Relaxed crystal structures

Na4SnO3 (Cc), relaxed in r2SCAN:
{"group": "Cc", "cell": {"a": 5.785, "b": 16.627, "c": 5.854, "beta": 110.11}, "sites": [["Na", "4a", 0, 0.0338, 0], ["Na", "4a", 0.017, 0.4565, 0.0328], ["Na", "4a", 0.0186, 0.2466, 0.0056], ["Na", "4a", 0.468, 0.359, 0.0602], ["Sn", "4a", 0.0209, 0.3574, 0.5038], ["O", "4a", 0.2223, 0.3396, 0.2834], ["O", "4a", 0.254, 0.4343, 0.741], ["O", "4a", 0.2774, 0.0623, 0.7906]]}

Na2SnO3 (C2/m), relaxed in r2SCAN:
{"group": "C2/m", "cell": {"a": 5.537, "b": 9.573, "c": 5.751, "beta": 109.08}, "sites": [["Na", "2b", 0, 0.5, 0], ["Na", "2c", 0, 0, 0.5], ["Na", "4h", 0, 0.6579, 0.5], ["Sn", "4g", 0, 0.1674, 0], ["O", "4i", 0.2038, 0, 0.2129], ["O", "8j", 0.2568, 0.3159, 0.2123]]}

Na2Sn2O3 (I213), relaxed in r2SCAN:
{"group": "I2_13", "cell": {"a": 7.732}, "sites": [["Na", "8a", 0.2239, 0.2239, 0.2239], ["Sn", "8a", 0.985, 0.985, 0.985], ["O", "12b", 0.9563, 0, 0.25]]}

Na4Sn3O8 (P4132), relaxed in r2SCAN:
{"group": "P4_132", "cell": {"a": 9.203}, "sites": [["Na", "4b", 0.875, 0.875, 0.875], ["Na", "12d", 0.125, 0.1424, 0.3924], ["Sn", "12d", 0.125, 0.881, 0.131], ["O", "8c", 0.1186, 0.1186, 0.1186], ["O", "24e", 0.1336, 0.9039, 0.9078]]}

Na2Sn2O3 (R32), relaxed in r2SCAN:
{"group": "R32", "cell": {"a": 5.742, "c": 12.917}, "sites": [["Na", "3a", 0, 0, 0], ["Na", "3b", 0, 0, 0.5], ["Sn", "6c", 0, 0, 0.2496], ["O", "9d", 0.4083, 0, 0]]}

KNaSn2O3 (R32), relaxed in r2SCAN:
{"group": "R32", "cell": {"a": 5.775, "c": 14.028}, "sites": [["Na", "3a", 0, 0, 0], ["K", "3b", 0, 0, 0.5], ["Sn", "6c", 0, 0, 0.2576], ["O", "9d", 0.4013, 0, 0]]}

Na2Sn2O3 (C2), relaxed in r2SCAN:
{"group": "C2", "cell": {"a": 10.158, "b": 5.389, "c": 5.633, "beta": 127.22}, "sites": [["Na", "2a", 0, -0.0051, 0], ["Na", "2b", 0, 0.5, 0.5], ["Sn", "4c", 0.2485, 0.9953, 0.7656], ["O", "2a", 0, 0.4522, 0], ["O", "4c", 0.2446, 0.8538, 0.1022]]}

Na2Sn2O3 (P1), relaxed in r2SCAN:
{"group": "P1", "cell": {"a": 5.756, "b": 5.375, "c": 5.734, "alpha": 90.48, "beta": 122.75, "gamma": 61.9}, "sites": [["Na", "1a", 0, 0.995, 0], ["Na", "1a", 0.0137, 0.4914, 0.4662], ["Sn", "1a", 0.5037, 0.7395, 0.7688], ["Sn", "1a", 0.5092, 0.242, 0.2289], ["O", "1a", 0.0146, 0.4446, 0.0421], ["O", "1a", 0.4793, 0.6147, 0.0909], ["O", "1a", 0.4991, 0.1036, 0.8872]]}
